Relaxed structures from a DFT study of an O vacancy near the interface of amorphous HfO2 on amorphous InGaZn4O7

They can include metastable forms and reference structures, such as a clean host or a free molecule. Learned potentials proposed many of the starting structures, and made any amorphous part.

A reaction's end (Ga11H2Hf40In11O156Zn44), relaxed in HSE06:
264
Lattice="11 0 0 0 11 0 0 0 26.5684" pbc="T T T"
O 4.401 8.625 0.098
O 2.952 6.494 0.629
O 10.95 7.122 0.554
In 1.462 2.54 0.853
O 6.785 8.982 0.882
O 9.717 9.502 0.886
Zn 0.149 10.807 1.049
Zn 7.34 7.107 1.102
O 6.156 5.553 1.303
Zn 5.88 1.802 1.435
Zn 2.845 8.401 1.357
O 1.308 4.506 1.472
O 1.86 9.995 1.475
O 5.137 10.99 1.508
In 7.991 10.515 1.565
Zn 4.4 6.021 1.935
O 10.857 1.608 2.011
Zn 3.302 0.087 2.202
Zn 10.197 7.905 2.225
O 7.801 1.435 2.284
Zn 5.544 9.183 2.445
O 2.612 1.9 2.487
O 5.364 3.253 2.586
O 8.87 4.115 2.69
Zn 6.896 4.376 2.692
Ga 9.287 2.357 2.766
O 8.411 7.235 2.777
O 4.239 7.85 2.796
Zn 1.451 5.237 3.221
O 3.45 5.487 3.626
O 7.022 9.957 3.562
Zn 0.971 1.912 3.727
In 3.711 3.255 3.745
O 0.091 6.546 3.678
O 10.218 9.136 3.919
O 3.941 10.546 4.043
In 9.03 5.704 4.117
Zn 5.739 0.202 4.4
O 1.712 3.603 4.447
Zn 8.195 8.662 4.398
O 9.96 1.859 4.493
Ga 3.691 7.167 4.476
O 7.052 4.885 4.612
O 2.172 8.303 4.652
Zn 10.189 10.909 4.735
Ga 0.344 7.976 4.934
O 4.989 2.08 5.033
O 1.312 0.398 5.089
Ga 2.674 10.02 5.208
Zn 6.35 3.363 5.482
O 8.225 7.192 5.679
O 5.03 7.42 5.694
O 9.946 4.889 5.846
Zn 0.962 4.736 5.942
Zn 9.551 3.007 6.088
Zn 6.472 6.141 6.052
O 8.869 10.469 6.09
H 0.42 9.317 6.164
H 10.939 7.126 6.291
O 5.994 10.864 6.394
O 2.268 6.058 6.513
Ga 1.198 1.39 6.666
O 7.737 2.435 6.749
Zn 4.665 1.326 6.773
Zn 5.388 8.995 6.775
Ga 7.666 0.53 6.938
O 0.466 3.026 6.939
O 5.344 4.498 6.9
O 3.335 9.503 6.907
In 9.368 6.486 7.327
Zn 10.232 9.694 7.31
O 2.857 1.135 7.431
Zn 3.679 5.202 7.519
Zn 2.262 7.647 7.652
O 0.098 0.41 7.759
O 7.58 5.525 8.026
In 6.579 3.647 8.433
O 6.387 8.363 8.392
O 5.246 2.013 8.521
Ga 2.686 10.47 8.475
O 9.506 8.413 8.596
O 7.721 0.27 8.748
Zn 0.649 3.899 8.734
O 10.607 5.535 8.745
O 1.488 9.061 8.76
O 3.633 6.892 8.942
O 2.618 4.131 8.966
Zn 3.338 2.34 9.249
Ga 0.268 0.954 9.495
Zn 5.775 0.524 9.625
Zn 4.704 8.4 9.55
O 4.207 10.265 9.614
In 6.71 6.441 9.664
In 7.779 9.342 9.742
O 2.065 0.75 9.856
O 10.716 2.616 9.872
O 5.363 4.858 10.072
In 10.986 8.92 10.23
Zn 8.274 1.351 10.447
O 7.382 3.109 10.413
O 10.15 10.842 10.377
In 3.336 5.494 10.501
Ga 10.284 5.91 10.484
O 8.433 6.106 10.887
O 6.09 7.972 10.914
O 0.564 7.112 11.017
O 4.092 2.07 11.072
O 6.951 10.948 11.087
Zn 5.593 3.319 11.393
O 8.977 8.813 11.412
Zn 8.43 4.261 11.644
In 3.34 10.977 11.556
Zn 10.769 2.639 11.822
O 10.428 4.568 11.751
O 1.61 9.788 11.916
O 2.31 4.592 12.108
O 3.72 6.896 12.114
Zn 2.056 7.941 12.175
Zn 9.436 10.573 12.213
O 9.097 1.572 12.301
Zn 2.761 2.664 12.422
Zn 8.302 7.383 12.539
Ga 5.168 7.943 12.624
O 4.726 9.736 12.587
Zn 6.389 10.77 12.935
O 1.036 1.82 12.987
Zn 0.575 5.434 13.105
O 5.156 4.002 13.187
O 6.558 7.018 13.446
O 3.726 0.93 13.477
O 8.185 4.082 13.566
Zn 3.499 5.104 13.645
Zn 1.043 10.85 13.697
O 6.545 1.604 13.776
O 1.386 7.116 13.781
Ga 8.275 2.252 13.863
O 9.542 6.656 13.893
O 10.2 9.954 13.865
Zn 6.503 5.076 13.993
O 7.19 9.58 14.276
O 2.964 3.191 14.419
Zn 10.742 8.109 14.353
Zn 4.079 10.259 14.622
Hf 4.817 2.23 14.689
O 10.935 4.254 14.651
O 4.526 8.202 14.718
O 2.184 9.715 14.89
Hf 1.145 2.68 14.998
O 9.306 1.515 15.19
Hf 9.284 5.251 15.36
Hf 2.578 7.71 15.427
Hf 8.75 10.322 15.379
O 3.105 5.755 15.451
Hf 6.523 7.838 15.542
O 0.98 0.847 15.602
O 7.276 5.885 15.63
O 4.777 0.687 16.028
O 5.106 3.764 16.048
O 8.476 8.344 16.124
O 8.199 3.753 16.24
O 0.653 7.925 16.168
O 7.54 0.451 16.553
O 10.266 9.981 16.611
O 1.829 3.306 16.816
Hf 1.317 10.272 16.875
O 5.391 6.57 17.017
O 5.876 9.1 17.012
Hf 3.385 4.622 17.131
O 9.825 6.022 17.138
Hf 8.729 2.061 17.234
O 2.911 8.767 17.187
Hf 6.599 4.706 17.384
Hf 10.106 8.031 17.477
Hf 5.851 0.066 17.675
O 1.941 0.698 18.083
O 10.245 3.5 18.065
Hf 4.48 7.922 18.191
O 10.152 1.02 18.295
O 7.242 2.855 18.335
O 2.98 6.222 18.316
Hf 0.903 2.299 18.521
O 4.883 4.258 18.503
O 0.334 9.391 18.647
O 7.682 5.802 18.746
O 8.755 8.663 18.923
O 7.495 0.288 19.014
O 4.733 9.875 18.97
O 5.085 1.482 19.213
O 2.318 3.796 19.208
Hf 9.55 5.089 19.194
O 0.305 6.86 19.336
Hf 9.357 10.602 19.578
O 5.64 7.423 19.835
Hf 4.18 3.22 20.092
Hf 1.849 5.674 20.08
Hf 7.201 1.98 20.325
Hf 7.664 7.685 20.299
O 8.648 3.626 20.38
Hf 1.066 8.76 20.377
O 0.625 1.991 20.522
O 2.759 7.564 20.612
O 2.393 10.299 20.577
Hf 4.35 10.964 20.558
O 10.944 4.668 20.73
O 8.98 1.118 20.849
O 8.987 6.396 20.925
O 5.89 3.409 21.107
O 10.874 10.332 21.057
O 3.324 1.657 21.182
O 3.559 4.981 21.188
O 8.35 9.51 21.288
O 6.154 0.511 21.429
Hf 10.009 2.73 21.574
Hf 4.69 7.386 21.669
Hf 1.575 0.705 21.843
O 4.715 9.441 21.892
O 10.95 7.983 22.071
O 6.712 7.98 22.158
O 1.4 5.945 22.309
Hf 10.223 5.888 22.458
O 5.733 5.884 22.637
O 7.843 2.533 22.66
Hf 6.598 10.035 22.713
O 10.838 1.157 22.945
Hf 9.886 9.86 22.857
O 1.732 3.264 22.974
Hf 6.537 4.072 22.964
O 1.616 9.727 23.017
Hf 2.951 4.686 23.138
O 10.297 3.944 23.195
O 8.271 5.493 23.424
O 3.556 7.289 23.353
Hf 1.524 7.71 23.472
O 4.617 3.489 23.629
O 8.283 10.888 23.554
O 2.35 1 23.784
O 8.831 8.278 23.796
Hf 7.115 7.079 24.095
O 5.73 0.598 24.228
Hf 0.54 2.47 24.493
O 10.953 6.724 24.484
O 6.056 8.894 24.489
Hf 7.753 1.509 24.644
O 10.778 9.67 24.748
O 2.452 5.691 24.849
Hf 4.054 1.892 24.853
Zn 9.139 4.14 24.889
O 7.18 3.581 24.954
Hf 1.835 10.441 25.006
O 9.538 2.107 25.096
O 5.597 6.121 25.242
O 2.145 8.419 25.283
Hf 3.914 7.168 25.447
O 2.398 2.91 25.601
O 3.666 0.03 25.738
O 10.991 4.107 25.742
Hf 9.845 8.104 25.661
O 8.191 6.992 25.907
O 0.814 0.895 26.046
Hf 5.564 10.197 26.044
O 7.287 0.391 26.304
Zn 5.907 4.404 26.25
O 5.115 2.603 26.367
Hf 1.088 5.653 26.396
